Relaxed structures from a DFT study of a free-standing (110) film of 4 cation layers cut from tetragonal (P42/nmc) HfO2; indexed on a 3.6 × 3.6 × 5.2 Å cell, with 2 × (O replaced by 2 F) on each face per 26 Å² cell

They can include metastable forms, forms that only their symmetry keeps from distorting, and reference structures, such as a clean host or a free molecule. Many lattices were held, and may come from another functional. Learned potentials proposed many of the starting structures, and made any amorphous part.

A film (8 F, 8 Hf and 12 O atoms), relaxed in r2SCAN+rVV10:
28
Lattice="5.0421 0 0 0 5.1571 0 0 0 24.2" pbc="T T F"
F 0.914 1.019 7.023
F 3.435 1.543 7.023
F 1.226 3.733 7.431
F 3.747 3.985 7.431
Hf 2.369 0.165 8.227
Hf 4.89 2.396 8.227
O 4.143 0.709 9.243
O 1.622 1.852 9.243
O 4.216 3.251 9.934
O 1.695 4.467 9.934
Hf 2.387 2.723 10.919
Hf 4.908 4.995 10.919
O 1.136 1.196 11.914
O 3.657 1.365 11.914
O 1.136 3.775 12.285
O 3.657 3.943 12.285
Hf 2.387 0.145 13.28
Hf 4.908 2.417 13.28
O 4.216 0.672 14.264
O 1.695 1.889 14.265
O 4.143 3.288 14.956
O 1.622 4.43 14.956
Hf 2.368 2.744 15.972
Hf 4.89 4.974 15.972
F 1.225 1.156 16.766
F 3.746 1.406 16.765
F 0.915 3.598 17.177
F 3.436 4.121 17.177

A film (8 F, 8 Hf and 12 O atoms), relaxed in r2SCAN+rVV10:
28
Lattice="5.0421 0 0 0 5.1571 0 0 0 24.4" pbc="T T F"
F 3.544 0.63 6.986
F 4.024 3.208 6.985
F 1.107 0.202 7.517
F 1.419 2.781 7.517
Hf 4.841 1.693 8.221
Hf 2.727 4.271 8.221
O 4.111 0.071 9.325
O 3.457 2.649 9.325
O 0.886 1.694 9.959
O 1.642 4.273 9.96
Hf 0.196 0.027 11.042
Hf 2.331 2.605 11.042
O 3.76 1.351 11.962
O 3.809 3.929 11.962
O 1.288 1.23 12.439
O 1.239 3.809 12.439
Hf 4.852 2.554 13.359
Hf 2.717 5.133 13.359
O 4.161 0.887 14.442
O 3.407 3.465 14.442
O 0.938 2.509 15.075
O 1.59 5.087 15.075
Hf 0.207 0.888 16.18
Hf 2.321 3.466 16.18
F 3.942 2.38 16.884
F 3.628 4.958 16.884
F 1.505 1.95 17.414
F 1.023 4.528 17.415
